Relaxed structures from a DFT study of F on O's site in amorphous InGaZnO4 of low density (5.24 g/cm³)

They can include metastable forms and reference structures, such as a clean host or a free molecule. Learned potentials proposed many of the starting structures, and made any amorphous part.

A periodic cell (1 F, 24 Ga, 24 In, 95 O and 24 Zn atoms, charge +1), relaxed in r2SCAN:
168
Lattice="13.4327 0 0 0 13.4327 0 0 0 13.4327" pbc="T T T"
O 3.055 0.292 0.071
O 3.847 6.261 0.158
O 1.69 2.805 0.379
Zn 7.204 12.498 0.431
Ga 3.404 2.053 0.615
Zn 7.368 3.854 0.589
In 5.76 6.997 0.741
O 13.163 5.126 0.945
O 9.938 8.394 0.933
In 1.492 9.936 0.874
In 9.615 6.373 0.964
O 12.809 9.55 1.049
Ga 8.496 9.449 1.271
In 4.206 12.628 1.443
O 3.278 10.682 1.532
Ga 0.992 3.972 1.635
In 13.039 7.252 1.616
O 7.236 8.15 1.674
O 8.306 5.156 1.8
Zn 2.963 6.592 1.833
O 4.233 1.375 2.094
O 6.458 13.144 2.114
O 6.99 2.851 2.215
O 1.543 7.881 2.192
O 11.209 6.144 2.478
Zn 11.685 4.248 2.582
O 2.264 4.89 2.559
Ga 5.963 1.485 2.684
O 13.208 3.084 2.718
O 4.728 7.394 2.71
O 8.463 10.6 2.675
Ga 12.535 10.106 2.805
O 5.621 10.374 2.86
Ga 6.145 8.638 3.063
O 0.872 10.623 3.087
O 10.191 3.335 3.275
Ga 3.831 10.531 3.297
In 8.157 4.028 3.522
O 12.424 8.314 3.464
O 3.487 12.379 3.526
O 11.291 11.116 3.611
In 6.981 11.788 3.63
Zn 1.435 8.818 3.875
Ga 10.953 7.271 3.972
O 9.299 8.02 3.994
O 0.113 0.187 4.088
Zn 1.492 12.228 4.095
Ga 0.081 2.027 4.196
Zn 2.185 4.497 4.413
In 9.605 10.112 4.392
O 5.926 1.125 4.484
O 3.396 9.263 4.539
Zn 11.925 12.68 4.603
Ga 10.327 2.247 4.727
O 7.011 5.277 4.69
O 1.691 2.667 4.816
O 6.377 8.255 4.829
O 10.353 0.4 4.975
Zn 7.885 6.989 4.984
In 4.482 7.407 4.97
Zn 4.414 13.271 4.999
O 8.523 2.65 5.151
O 8.393 11.633 5.224
O 12.087 2.564 5.346
O 4.055 5.377 5.344
O 5.681 11.847 5.34
O 11.365 6.757 5.689
O 1.019 8.757 5.699
Ga 7.045 1.797 5.776
O 1.163 5.569 5.752
O 2.102 11.706 5.894
In 13.315 7.159 6.098
Zn 5.975 4.87 6.228
Zn 2 1.623 6.335
O 10.309 9.572 6.279
O 12.323 11.844 6.381
Ga 7.066 11.979 6.494
Ga 9.553 0.204 6.609
O 3.715 0.735 6.558
In 2.684 9.769 6.613
O 7.691 0.36 6.768
O 5.968 2.92 6.79
O 8.496 6.738 6.761
Zn 10.09 7.747 6.94
In 2.823 5.617 6.977
O 3.628 7.766 6.999
Ga 11.033 10.912 7.248
O 0.531 0.929 7.293
In 0.669 12.191 7.302
In 12.337 2.229 7.399
F 3.163 3.376 7.378
O 10.138 1.816 7.451
Ga 4.56 2.095 7.557
O 10.006 12.346 7.856
O 5.841 5.652 8.047
O 7.075 11.312 8.13
O 12.992 7.505 8.192
O 1.137 10.115 8.173
O 3.917 10.922 8.193
Zn 3.564 12.899 8.203
O 12.879 3.905 8.542
In 7.496 7.038 8.499
O 2.216 5.929 8.849
O 11.531 9.986 8.784
O 9.469 7.983 8.928
Ga 13.194 9.178 8.941
Ga 9.176 2.173 8.995
Zn 5.677 10.288 9.015
O 1.77 12.619 9.042
O 4.249 1.146 9.053
In 4.267 7.373 9.069
O 6.061 8.393 9.051
In 0.067 5.78 9.214
Zn 8.35 12.173 9.184
Zn 6.639 4.298 9.322
O 12.168 1.521 9.437
O 7.479 2.56 9.491
Zn 10.949 13.349 9.627
Zn 0.376 0.417 9.748
In 2.473 10.649 9.826
O 9.095 0.447 9.887
Ga 10.102 9.446 9.877
Ga 11.92 3.34 10.1
O 8.17 5.621 10.083
O 12.482 12.362 10.063
O 10.094 3.239 10.181
O 11.709 5.465 10.325
O 3.36 8.863 10.332
O 5.098 3.972 10.387
O 9.209 10.941 10.409
Zn 2.506 5.124 10.631
In 9.987 6.597 10.578
O 0.217 9.483 10.715
O 6.042 11.081 10.765
In 4.291 2.161 10.874
O 2.395 3.242 10.95
O 3.964 6.423 10.973
O 0.809 6.036 11.206
O 3.262 12.062 11.236
O 10.59 8.45 11.314
O 5.685 0.662 11.435
In 7.692 1.253 11.371
Zn 8.873 4.204 11.436
O 1.015 0.814 11.557
Ga 5.057 12.385 11.562
O 12.853 3.37 11.742
In 12.714 11.176 11.679
Zn 0.644 7.896 11.825
Ga 1.062 2.592 12.021
Ga 3.645 7.982 12.05
In 4.851 4.887 12.24
Ga 9.255 11.426 12.191
Ga 1.986 12.886 12.308
In 12.429 5.378 12.37
Zn 6.194 10.053 12.398
O 8.036 2.905 12.506
O 10.134 5.519 12.542
O 8.451 13.053 12.557
O 10.954 10.968 12.716
O 5.271 8.487 12.768
O 4.507 2.913 12.917
O 2.103 8.538 12.873
O 0.912 11.531 12.899
O 12.534 7.39 13.019
O 6.606 5.439 13.133
Zn 11.286 8.994 13.095
O 7.992 10.463 13.236
O 5.439 11.869 13.322

A periodic cell (1 F, 24 Ga, 24 In, 95 O and 24 Zn atoms, charge +1), relaxed in HSE06:
168
Lattice="13.4327 0 0 0 13.4327 0 0 0 13.4327" pbc="T T T"
O 3.039 0.278 0.096
O 3.829 6.271 0.145
O 1.699 2.802 0.381
Zn 7.204 12.497 0.439
Ga 3.407 2.039 0.611
Zn 7.373 3.847 0.588
In 5.731 7.01 0.732
O 13.171 5.121 0.931
O 9.909 8.366 0.923
In 1.495 9.932 0.871
In 9.64 6.35 0.961
O 12.818 9.558 1.026
Ga 8.477 9.427 1.265
O 3.264 10.689 1.549
In 4.198 12.623 1.451
Ga 0.985 3.961 1.629
In 13.046 7.24 1.609
O 7.206 8.144 1.668
O 8.352 5.126 1.79
Zn 2.958 6.578 1.84
O 4.256 1.36 2.076
O 6.473 13.13 2.135
O 6.996 2.84 2.217
O 1.531 7.871 2.187
O 11.222 6.132 2.478
Zn 11.672 4.225 2.569
O 2.243 4.884 2.563
Ga 5.976 1.473 2.685
O 13.203 3.073 2.706
O 4.712 7.386 2.711
O 8.459 10.569 2.672
Ga 12.528 10.104 2.773
O 5.61 10.357 2.877
Ga 6.125 8.62 3.06
O 0.861 10.616 3.077
O 10.186 3.303 3.257
Ga 3.826 10.532 3.309
O 12.421 8.315 3.427
In 8.165 4.01 3.509
O 3.488 12.378 3.53
O 11.287 11.1 3.594
In 6.987 11.755 3.622
Zn 1.415 8.826 3.87
Ga 10.971 7.268 3.965
O 9.321 8.014 4.005
O 0.098 0.179 4.061
Zn 1.484 12.225 4.078
Ga 0.065 2.013 4.183
Zn 2.139 4.498 4.415
In 9.612 10.101 4.383
O 5.92 1.157 4.486
O 3.388 9.265 4.548
Zn 11.915 12.665 4.596
Ga 10.328 2.233 4.714
O 7.054 5.252 4.696
O 1.669 2.662 4.798
O 6.367 8.234 4.819
O 10.357 0.396 4.989
Zn 7.889 6.981 4.987
In 4.474 7.431 4.988
Zn 4.437 13.286 4.988
O 8.536 2.644 5.145
O 8.387 11.6 5.202
O 12.08 2.558 5.341
O 5.704 11.868 5.327
O 4.077 5.419 5.376
O 11.387 6.772 5.683
O 1.024 8.729 5.701
Ga 7.058 1.801 5.769
O 1.175 5.582 5.765
O 2.074 11.684 5.886
In 13.32 7.151 6.127
Zn 5.994 4.869 6.233
Zn 2.002 1.63 6.319
O 10.308 9.587 6.273
O 12.326 11.836 6.385
Ga 7.09 11.983 6.477
Ga 9.571 0.228 6.629
O 3.712 0.741 6.551
In 2.653 9.767 6.618
O 7.712 0.359 6.744
O 5.98 2.911 6.789
O 8.491 6.765 6.769
Zn 10.088 7.762 6.931
In 2.831 5.643 6.981
O 3.624 7.785 7.025
O 0.513 0.93 7.237
Ga 11.032 10.914 7.25
In 0.667 12.209 7.284
In 12.346 2.241 7.392
F 3.177 3.383 7.356
O 10.15 1.827 7.473
Ga 4.562 2.101 7.539
O 10.018 12.355 7.857
O 5.875 5.658 8.058
O 7.081 11.34 8.12
O 13.008 7.512 8.206
O 1.139 10.118 8.197
O 3.915 10.94 8.182
Zn 3.556 12.924 8.203
O 12.864 3.916 8.534
In 7.508 7.04 8.509
O 2.187 5.91 8.833
O 11.523 9.986 8.784
O 9.475 7.98 8.936
O 4.249 1.175 9.045
Ga 9.184 2.18 9.012
O 6.074 8.4 9.037
Ga 13.189 9.188 8.958
Zn 5.697 10.304 9.001
O 1.755 12.628 9.021
In 4.283 7.405 9.08
In 0.057 5.783 9.218
Zn 8.378 12.168 9.178
O 12.194 1.523 9.423
Zn 6.659 4.318 9.36
O 7.497 2.571 9.512
Zn 10.958 13.374 9.65
Zn 0.369 0.396 9.786
In 2.504 10.671 9.804
O 9.097 0.456 9.896
Ga 10.101 9.441 9.883
Ga 11.94 3.333 10.096
O 8.189 5.632 10.097
O 12.466 12.373 10.129
O 10.122 3.228 10.191
O 11.71 5.471 10.328
O 3.351 8.877 10.327
O 5.11 3.99 10.415
O 9.199 10.928 10.419
Zn 2.501 5.136 10.613
In 9.995 6.595 10.576
O 0.156 9.474 10.739
O 6.006 11.086 10.768
In 4.304 2.182 10.861
O 2.409 3.251 10.957
O 3.961 6.436 10.96
O 0.8 6.043 11.198
O 3.249 12.081 11.228
O 10.563 8.439 11.319
O 5.684 0.671 11.416
In 7.691 1.254 11.375
Zn 8.929 4.186 11.461
O 1.029 0.822 11.574
Ga 5.046 12.4 11.566
O 12.874 3.378 11.73
In 12.707 11.17 11.716
Zn 0.629 7.899 11.835
Ga 1.079 2.599 12.023
Ga 3.634 7.988 12.043
Ga 9.247 11.42 12.197
In 4.831 4.89 12.255
Ga 1.979 12.885 12.323
In 12.44 5.376 12.362
Zn 6.185 10.059 12.394
O 8.048 2.895 12.505
O 10.155 5.511 12.544
O 8.442 13.047 12.553
O 10.94 10.956 12.718
O 5.257 8.491 12.76
O 4.488 2.912 12.908
O 2.098 8.551 12.864
O 0.91 11.533 12.909
O 12.524 7.376 13.032
Zn 11.265 8.975 13.098
O 6.562 5.43 13.175
O 7.982 10.459 13.24
O 5.428 11.894 13.325

A periodic cell (1 F, 24 Ga, 24 In, 95 O and 24 Zn atoms, charge -1), relaxed in r2SCAN:
168
Lattice="13.4327 0 0 0 13.4327 0 0 0 13.4327" pbc="T T T"
O 3.836 6.264 0.135
O 2.909 0.242 0.172
O 1.682 2.812 0.344
Ga 3.398 2.014 0.495
Zn 7.612 3.813 0.515
Zn 7.257 12.51 0.471
In 5.746 6.968 0.774
O 13.367 5.268 0.902
In 1.489 10.03 0.856
O 9.989 8.466 1.023
In 9.726 6.419 1.08
O 12.846 9.652 1.106
Ga 8.486 9.45 1.293
In 4.23 12.643 1.43
Ga 1.01 3.99 1.62
In 13.076 7.302 1.646
O 3.294 10.71 1.551
O 7.228 8.142 1.687
O 8.533 5.016 1.798
Zn 2.936 6.58 1.814
O 4.367 1.389 1.932
O 7.194 2.751 2.136
O 1.569 7.898 2.23
O 6.525 13.098 2.191
O 2.328 4.854 2.543
Ga 6.061 1.481 2.639
O 11.336 6.126 2.562
O 13.215 3.126 2.732
O 4.721 7.406 2.709
O 8.374 10.536 2.743
Ga 12.577 10.165 2.867
Zn 11.7 4.248 2.956
O 5.597 10.402 2.97
Ga 6.138 8.66 3.076
O 0.915 10.665 3.183
Ga 3.793 10.575 3.341
O 12.416 8.366 3.493
O 3.469 12.434 3.542
In 8.192 3.97 3.561
O 11.294 11.168 3.62
In 6.963 11.781 3.807
O 10.243 3.563 3.857
Zn 1.435 8.82 3.898
Ga 10.991 7.266 4.028
O 9.309 7.954 3.993
O 0.145 0.189 4.114
Ga 0.123 2.033 4.214
Zn 1.524 12.258 4.225
Zn 2.246 4.471 4.401
In 9.646 10.059 4.358
O 5.824 1.302 4.455
O 6.935 5.247 4.598
O 3.38 9.261 4.55
Zn 11.926 12.753 4.629
O 1.738 2.655 4.804
O 6.369 8.214 4.828
Zn 4.346 0.067 4.939
O 10.37 0.469 4.989
Zn 7.86 6.927 4.99
In 4.471 7.361 4.95
O 8.357 2.632 5.213
O 8.53 11.65 5.184
Ga 10.27 2.341 5.271
O 3.991 5.324 5.281
O 12.224 2.541 5.419
O 5.624 12.038 5.412
O 1.164 5.568 5.726
O 11.376 6.724 5.732
O 0.958 8.768 5.714
Ga 6.907 1.822 5.863
O 2.181 11.705 6.049
Zn 5.822 4.738 6.053
In 13.323 7.122 6.136
Ga 9.258 13.046 6.138
O 10.385 9.506 6.234
O 12.415 11.761 6.337
O 3.567 0.834 6.549
Zn 1.977 1.888 6.524
In 2.644 9.634 6.636
O 8.502 6.672 6.747
O 7.675 0.367 6.753
O 3.607 7.665 6.943
O 5.797 2.804 6.98
In 2.801 5.546 7
Zn 10.079 7.709 6.987
Ga 6.419 12.372 7.017
O 10.26 2.209 7.249
Ga 11.093 10.855 7.207
F 2.823 3.482 7.449
In 0.638 12.171 7.429
O 0.582 0.963 7.517
In 12.418 2.337 7.465
Zn 3.523 12.482 7.59
O 10.062 12.339 7.686
O 5.775 5.59 7.842
Ga 4.623 1.57 7.971
O 7.246 11.127 8.021
O 3.989 10.55 8.086
O 12.985 7.513 8.205
O 1.145 10.097 8.244
O 5.287 13.243 8.174
In 7.468 6.887 8.486
O 12.944 3.975 8.634
Ga 9.266 2.213 8.788
Zn 6.247 3.944 8.758
O 11.515 9.982 8.794
O 2.245 6.079 8.875
O 9.478 7.928 8.921
Ga 13.183 9.17 8.97
Zn 5.848 10.17 8.988
Zn 8.491 12.135 9.013
O 2.003 12.592 8.964
In 4.177 7.402 9.071
O 6.048 8.26 9.051
In 0.078 5.842 9.291
O 7.576 2.646 9.367
Zn 11.035 13.399 9.45
O 12.142 1.603 9.478
Zn 0.519 0.557 9.607
O 9.155 0.477 9.704
In 2.644 10.677 9.785
O 12.627 12.403 9.812
Ga 10.062 9.389 9.858
O 10.046 3.311 10.053
Ga 11.863 3.435 10.148
O 8.137 5.778 10.169
O 5.293 3.993 10.392
O 11.707 5.513 10.382
O 3.298 8.828 10.399
O 9.218 10.942 10.356
In 4.192 2.248 10.512
Zn 2.495 5.24 10.677
O 2.306 3.369 10.838
In 9.945 6.562 10.772
O 0.064 9.442 10.758
O 5.995 10.995 10.753
Zn 8.309 4.037 10.872
O 4.024 6.416 10.997
O 5.673 0.681 11.158
In 7.694 1.177 11.222
O 0.813 6.125 11.259
O 3.301 12.032 11.289
O 1.111 0.878 11.439
O 10.438 8.491 11.392
In 12.707 11.255 11.512
Ga 5.105 12.421 11.456
O 12.827 3.409 11.782
Zn 0.656 7.971 11.89
Ga 1.061 2.661 11.971
Ga 3.657 7.944 12.113
Ga 9.25 11.409 12.137
In 4.906 4.826 12.226
O 7.977 2.878 12.323
Ga 1.989 12.91 12.252
In 12.447 5.442 12.437
Zn 6.16 10.085 12.443
O 8.434 13.037 12.489
O 10.987 11.033 12.624
O 4.373 2.827 12.663
O 10.301 5.647 12.705
O 5.275 8.498 12.832
O 0.869 11.57 12.801
O 2.13 8.578 12.933
O 12.548 7.503 13.067
Zn 11.298 9.063 13.104
O 6.578 5.355 13.273
O 8.006 10.487 13.258
O 5.481 11.981 13.271

A periodic cell (1 F, 24 Ga, 24 In, 95 O and 24 Zn atoms, charge -1), relaxed in HSE06:
168
Lattice="13.4327 0 0 0 13.4327 0 0 0 13.4327" pbc="T T T"
O 3.83 6.265 0.13
O 2.913 0.245 0.168
O 1.69 2.81 0.344
Ga 3.407 2.013 0.485
Zn 7.613 3.799 0.514
Zn 7.251 12.504 0.474
In 5.726 6.97 0.772
O 13.367 5.256 0.895
In 1.497 10.032 0.853
O 9.953 8.429 1.008
In 9.751 6.387 1.073
O 12.86 9.67 1.079
Ga 8.467 9.427 1.293
In 4.217 12.645 1.425
Ga 1.002 3.976 1.619
In 13.088 7.282 1.645
O 3.286 10.719 1.561
O 7.198 8.135 1.688
O 8.585 4.973 1.785
Zn 2.936 6.559 1.823
O 4.381 1.377 1.911
O 7.195 2.736 2.138
O 1.561 7.878 2.234
O 6.532 13.087 2.202
O 2.311 4.839 2.549
Ga 6.064 1.469 2.638
O 11.346 6.121 2.566
O 13.21 3.114 2.729
O 4.708 7.392 2.715
O 8.373 10.516 2.737
Ga 12.573 10.167 2.832
Zn 11.686 4.232 2.951
O 5.593 10.383 2.986
Ga 6.118 8.639 3.08
O 0.908 10.662 3.167
Ga 3.797 10.578 3.346
In 8.205 3.945 3.549
O 12.413 8.372 3.451
O 3.474 12.435 3.535
O 11.295 11.159 3.602
In 6.963 11.76 3.797
O 10.243 3.548 3.868
Zn 1.423 8.831 3.89
Ga 11.006 7.275 4.022
O 9.328 7.961 4.003
O 0.14 0.19 4.098
Ga 0.116 2.03 4.216
Zn 1.522 12.262 4.191
In 9.652 10.061 4.346
O 5.814 1.318 4.45
Zn 2.242 4.474 4.411
O 6.976 5.224 4.591
O 3.373 9.265 4.552
Zn 11.918 12.752 4.612
O 1.722 2.659 4.812
O 6.352 8.188 4.824
Zn 4.353 0.072 4.936
O 10.365 0.463 4.993
Zn 7.863 6.921 4.995
In 4.456 7.379 4.968
O 8.358 2.612 5.202
O 8.528 11.643 5.153
Ga 10.269 2.33 5.279
O 3.997 5.351 5.296
O 12.224 2.526 5.428
O 5.635 12.046 5.399
O 1.175 5.586 5.742
O 11.399 6.751 5.726
O 0.963 8.751 5.711
Ga 6.908 1.814 5.854
Zn 5.843 4.741 6.042
O 2.179 11.698 6.029
Ga 9.247 13.029 6.121
In 13.331 7.122 6.161
O 10.392 9.525 6.219
O 12.416 11.774 6.341
Zn 1.983 1.9 6.534
O 3.563 0.833 6.553
In 2.625 9.636 6.635
O 7.67 0.354 6.732
O 8.495 6.706 6.758
O 5.806 2.784 6.979
In 2.806 5.562 7.005
O 3.6 7.678 6.957
Zn 10.07 7.736 6.98
Ga 6.418 12.368 7.008
Ga 11.093 10.865 7.201
O 10.266 2.228 7.254
F 2.824 3.503 7.449
In 0.652 12.19 7.382
O 0.569 0.967 7.507
In 12.415 2.344 7.47
Zn 3.519 12.48 7.586
O 10.039 12.323 7.66
O 5.826 5.572 7.827
Ga 4.634 1.561 7.969
O 7.237 11.133 8.022
O 3.971 10.545 8.078
O 13.012 7.527 8.22
O 1.139 10.11 8.245
O 5.281 13.235 8.156
In 7.469 6.88 8.496
O 12.938 3.993 8.623
Ga 9.276 2.216 8.791
Zn 6.249 3.931 8.758
O 11.513 9.989 8.785
O 2.245 6.089 8.869
O 9.481 7.937 8.928
O 1.975 12.586 8.944
O 6.034 8.242 9.039
Ga 13.18 9.193 8.982
Zn 5.859 10.161 8.989
Zn 8.525 12.116 8.997
In 4.152 7.436 9.087
In 0.073 5.85 9.29
O 7.595 2.649 9.374
O 12.162 1.625 9.48
Zn 11.037 0.019 9.589
Zn 0.509 0.535 9.615
O 9.158 0.484 9.715
In 2.645 10.69 9.77
Ga 10.071 9.393 9.86
O 12.591 12.429 9.932
O 10.066 3.304 10.052
Ga 11.876 3.451 10.145
O 8.162 5.787 10.175
O 5.303 4.008 10.402
O 11.712 5.519 10.381
O 3.28 8.846 10.405
O 9.214 10.932 10.369
In 4.206 2.27 10.504
Zn 2.486 5.254 10.67
In 9.96 6.57 10.767
O 0.037 9.457 10.772
O 5.961 10.986 10.758
O 2.324 3.382 10.853
Zn 8.336 4.03 10.861
O 4.017 6.429 10.998
O 5.685 0.678 11.151
In 7.695 1.177 11.23
O 0.801 6.139 11.245
O 3.291 12.053 11.264
O 1.127 0.889 11.439
O 10.451 8.486 11.383
Ga 5.098 12.426 11.454
In 12.703 11.247 11.582
O 12.845 3.423 11.773
Zn 0.645 7.982 11.895
Ga 1.074 2.667 11.97
Ga 3.649 7.947 12.119
Ga 9.24 11.401 12.148
In 4.904 4.833 12.227
O 7.993 2.871 12.316
Ga 1.99 12.92 12.25
In 12.456 5.444 12.432
Zn 6.15 10.085 12.445
O 8.431 13.032 12.49
O 10.967 11.02 12.647
O 4.371 2.836 12.657
O 10.324 5.654 12.694
O 5.265 8.495 12.834
O 0.883 11.582 12.82
O 2.126 8.586 12.933
O 12.552 7.493 13.086
Zn 11.278 9.039 13.114
O 6.548 5.344 13.308
O 7.995 10.478 13.264
O 5.468 11.994 13.272

A periodic cell (24 Ga, 24 In, 96 O and 24 Zn atoms), relaxed in r2SCAN:
168
Lattice="13.4327 0 0 0 13.4327 0 0 0 13.4327" pbc="T T T"
O 3.866 6.251 0.106
O 1.682 2.774 0.413
Zn 7.547 3.786 0.53
Zn 7.286 12.528 0.483
Ga 3.413 2.072 0.596
O 13.43 5.28 0.836
In 5.774 6.952 0.77
In 1.544 9.974 0.835
In 9.757 6.35 1.021
O 10.012 8.39 0.965
O 12.858 9.669 0.992
Ga 8.531 9.396 1.272
In 4.228 12.659 1.394
O 3.342 10.704 1.475
Ga 1.016 4.012 1.636
In 13.116 7.293 1.577
O 8.612 4.922 1.75
O 7.287 8.079 1.694
Zn 2.984 6.575 1.801
O 4.289 1.353 2.026
O 7.086 2.791 2.165
O 1.611 7.921 2.152
O 6.545 13.128 2.194
O 11.377 6.114 2.518
O 2.339 4.869 2.559
Ga 6.005 1.482 2.681
O 13.22 3.16 2.748
O 4.743 7.374 2.701
O 8.481 10.519 2.689
Ga 12.579 10.176 2.756
O 5.659 10.342 2.826
Zn 11.695 4.255 2.987
Ga 6.167 8.603 3.061
O 0.928 10.64 3.054
Ga 3.87 10.549 3.253
O 12.457 8.378 3.384
O 3.451 12.398 3.449
In 8.21 3.971 3.541
O 11.341 11.167 3.594
In 7.023 11.702 3.7
Zn 1.463 8.836 3.84
O 10.254 3.599 3.919
O 0.104 0.167 4.006
Ga 11.076 7.268 3.989
O 9.39 7.955 3.99
Zn 1.484 12.239 4.073
Ga 0.122 1.996 4.174
In 9.711 10.053 4.346
Zn 2.277 4.455 4.404
O 5.689 1.291 4.483
O 3.42 9.298 4.499
O 7.033 5.286 4.602
Zn 11.893 12.769 4.619
O 1.768 2.59 4.761
O 6.401 8.219 4.823
Zn 4.318 13.299 4.898
O 10.304 0.433 5.011
Zn 7.932 6.972 4.975
In 4.469 7.432 4.999
O 8.333 2.549 5.106
O 8.503 11.58 5.16
O 5.614 11.807 5.234
Ga 10.245 2.305 5.258
O 4.08 5.377 5.29
O 12.221 2.45 5.405
O 11.506 6.752 5.693
O 1.055 8.745 5.658
Ga 6.864 1.835 5.794
O 1.25 5.444 5.827
O 2.173 11.76 5.867
Zn 5.938 4.861 6.075
In 0.04 7.087 6.134
Ga 9.148 13.001 6.118
O 10.453 9.524 6.229
O 12.368 11.903 6.387
Zn 1.779 2.134 6.59
In 2.716 9.779 6.591
O 7.532 0.346 6.678
O 8.557 6.704 6.745
O 4.568 0.272 6.838
Ga 6.143 12.487 6.817
Zn 10.169 7.711 6.934
O 5.942 2.96 6.959
In 2.953 5.305 7.039
O 3.649 7.817 6.958
O 10.209 2.248 7.232
Ga 11.083 10.914 7.21
O 3.143 3.218 7.295
In 0.738 12.219 7.275
O 0.609 0.965 7.453
In 12.355 2.261 7.456
Ga 4.48 2.02 7.626
O 9.877 12.256 7.663
O 5.784 5.671 7.909
O 1.147 10.108 8.098
O 13.045 7.511 8.19
O 3.896 10.859 8.245
O 6.734 11.633 8.252
In 7.535 7.003 8.479
Zn 3.572 12.824 8.465
O 13.018 3.904 8.595
Ga 9.244 2.257 8.786
O 2.326 5.975 8.832
O 11.565 10.032 8.78
Zn 6.348 4.09 8.888
O 9.523 7.979 8.891
Ga 13.211 9.199 8.891
In 4.252 7.374 8.995
O 6.083 8.358 8.991
Zn 8.377 12.153 8.993
Zn 5.666 10.228 9.095
O 1.709 12.533 9.109
O 3.99 1.165 9.159
In 0.147 5.801 9.213
O 7.582 2.708 9.412
O 12.122 1.577 9.463
Zn 10.924 0.009 9.749
Zn 0.364 0.461 9.709
O 9.098 0.52 9.7
Ga 10.11 9.449 9.826
In 2.413 10.558 9.865
O 10.093 3.298 10.058
Ga 11.914 3.437 10.115
O 8.193 5.783 10.118
O 12.429 12.439 10.116
O 11.765 5.494 10.303
O 3.39 8.811 10.335
O 9.178 10.954 10.316
O 5.174 3.892 10.362
Zn 2.56 5.186 10.653
In 10.025 6.594 10.684
O 0.315 9.563 10.653
O 6.057 10.976 10.845
In 4.258 2.151 10.934
Zn 8.453 4.085 10.941
O 4.09 6.402 10.94
O 2.422 3.33 11.032
O 0.874 6.115 11.178
O 3.33 12.06 11.166
O 5.738 0.636 11.302
In 7.743 1.195 11.269
O 10.608 8.506 11.294
O 1.066 0.869 11.495
Ga 5.125 12.364 11.542
In 12.73 11.201 11.679
O 12.862 3.412 11.756
Zn 0.719 7.969 11.796
Ga 1.064 2.634 12.032
Ga 3.713 7.93 12.055
Ga 9.235 11.382 12.119
In 4.967 4.874 12.191
Ga 2.042 12.92 12.202
O 8.019 2.901 12.34
In 12.505 5.451 12.37
Zn 6.206 10.044 12.511
O 8.468 13.028 12.5
O 10.35 5.656 12.613
O 10.943 10.983 12.663
O 5.315 8.455 12.814
O 2.183 8.591 12.838
O 0.978 11.567 12.822
O 4.546 2.926 12.919
O 12.628 7.505 12.981
Zn 11.311 9.017 13.081
O 6.656 5.388 13.218
O 8.033 10.448 13.256
O 5.516 11.934 13.329
O 3.119 0.323 13.401
